Relaxed crystal structures

CsEuCl3 (Pm-3m), relaxed in r2SCAN:
{"group": "Pm-3m", "cell": {"a": 5.631}, "sites": [["Cs", "1a", 0, 0, 0], ["Eu", "1b", 0.5, 0.5, 0.5], ["Cl", "3c", 0, 0.5, 0.5]]}

KPtTl3 (Pm-3m), relaxed in PBE:
{"group": "Pm-3m", "cell": {"a": 5.495}, "sites": [["K", "1a", 0, 0, 0], ["Pt", "1b", 0.5, 0.5, 0.5], ["Tl", "3c", 0, 0.5, 0.5]]}

KRhPb3 (Pm-3m), relaxed in PBE:
{"group": "Pm-3m", "cell": {"a": 5.459}, "sites": [["K", "1a", 0, 0, 0], ["Rh", "1b", 0.5, 0.5, 0.5], ["Pb", "3c", 0, 0.5, 0.5]]}

RbPtTl3 (Pm-3m), relaxed in r2SCAN:
{"group": "Pm-3m", "cell": {"a": 5.448}, "sites": [["Rb", "1a", 0, 0, 0], ["Pt", "1b", 0.5, 0.5, 0.5], ["Tl", "3c", 0, 0.5, 0.5]]}

KRhHg3 (Pm-3m), relaxed in PBE:
{"group": "Pm-3m", "cell": {"a": 5.323}, "sites": [["K", "1a", 0, 0, 0], ["Rh", "1b", 0.5, 0.5, 0.5], ["Hg", "3c", 0, 0.5, 0.5]]}

KRhHg3 (Pm-3m), relaxed in r2SCAN:
{"group": "Pm-3m", "cell": {"a": 5.248}, "sites": [["K", "1a", 0, 0, 0], ["Rh", "1b", 0.5, 0.5, 0.5], ["Hg", "3c", 0, 0.5, 0.5]]}

KIrHg3 (Pm-3m), relaxed in r2SCAN:
{"group": "Pm-3m", "cell": {"a": 5.258}, "sites": [["K", "1a", 0, 0, 0], ["Ir", "1b", 0.5, 0.5, 0.5], ["Hg", "3c", 0, 0.5, 0.5]]}

KIrCd3 (Pm-3m), relaxed in PBE:
{"group": "Pm-3m", "cell": {"a": 5.285}, "sites": [["K", "1a", 0, 0, 0], ["Ir", "1b", 0.5, 0.5, 0.5], ["Cd", "3c", 0, 0.5, 0.5]]}

KIrCd3 (Pm-3m), relaxed in r2SCAN:
{"group": "Pm-3m", "cell": {"a": 5.221}, "sites": [["K", "1a", 0, 0, 0], ["Ir", "1b", 0.5, 0.5, 0.5], ["Cd", "3c", 0, 0.5, 0.5]]}

NaRhHg3 (Pm-3m), relaxed in r2SCAN:
{"group": "Pm-3m", "cell": {"a": 5.199}, "sites": [["Na", "1a", 0, 0, 0], ["Rh", "1b", 0.5, 0.5, 0.5], ["Hg", "3c", 0, 0.5, 0.5]]}
